Relaxed crystal structures

La3SbTe3 (P21/m), relaxed in r2SCAN+rVV10:
{"group": "P2_1/m", "cell": {"a": 9.128, "b": 4.629, "c": 12.908, "beta": 85.12}, "sites": [["La", "2e", 0.107, 0.25, 0.1266], ["La", "2e", 0.1696, 0.25, 0.6043], ["La", "2e", 0.6093, 0.25, 0.142], ["Sb", "2e", 0.1405, 0.25, 0.8703], ["Te", "2e", 0.0863, 0.25, 0.3686], ["Te", "2e", 0.5961, 0.25, 0.3801], ["Te", "2e", 0.6397, 0.25, 0.8821]]}

Sc3SbTe3 (P21/m), relaxed in r2SCAN+rVV10:
{"group": "P2_1/m", "cell": {"a": 8.33, "b": 4.124, "c": 11.675, "beta": 90.1}, "sites": [["Sc", "2e", 0.1214, 0.25, 0.1314], ["Sc", "2e", 0.1344, 0.25, 0.6223], ["Sc", "2e", 0.6295, 0.25, 0.1366], ["Sb", "2e", 0.124, 0.25, 0.8781], ["Te", "2e", 0.1219, 0.25, 0.3741], ["Te", "2e", 0.6243, 0.25, 0.3755], ["Te", "2e", 0.6253, 0.25, 0.8783]]}

BiSc3Te3 (P21/m), relaxed in r2SCAN+rVV10:
{"group": "P2_1/m", "cell": {"a": 8.392, "b": 4.148, "c": 11.781, "beta": 90.22}, "sites": [["Sc", "2e", 0.1266, 0.25, 0.1357], ["Sc", "2e", 0.1354, 0.25, 0.6207], ["Sc", "2e", 0.626, 0.25, 0.1384], ["Bi", "2e", 0.1232, 0.25, 0.879], ["Te", "2e", 0.1198, 0.25, 0.3754], ["Te", "2e", 0.6258, 0.25, 0.3753], ["Te", "2e", 0.6244, 0.25, 0.88]]}

Y3AsTe3 (P21/m), relaxed in r2SCAN+rVV10:
{"group": "P2_1/m", "cell": {"a": 8.558, "b": 4.252, "c": 12.029, "beta": 88.89}, "sites": [["Y", "2e", 0.1078, 0.25, 0.1219], ["Y", "2e", 0.1375, 0.25, 0.6242], ["Y", "2e", 0.6387, 0.25, 0.1334], ["As", "2e", 0.1254, 0.25, 0.8774], ["Te", "2e", 0.1248, 0.25, 0.37], ["Te", "2e", 0.614, 0.25, 0.3763], ["Te", "2e", 0.6284, 0.25, 0.8745]]}

Y3BiTe3 (P21/m), relaxed in r2SCAN+rVV10:
{"group": "P2_1/m", "cell": {"a": 8.802, "b": 4.377, "c": 12.378, "beta": 89.12}, "sites": [["Y", "2e", 0.1215, 0.25, 0.1321], ["Y", "2e", 0.1442, 0.25, 0.6163], ["Y", "2e", 0.6215, 0.25, 0.1399], ["Bi", "2e", 0.1279, 0.25, 0.8762], ["Te", "2e", 0.1124, 0.25, 0.3726], ["Te", "2e", 0.6177, 0.25, 0.3773], ["Te", "2e", 0.628, 0.25, 0.8805]]}
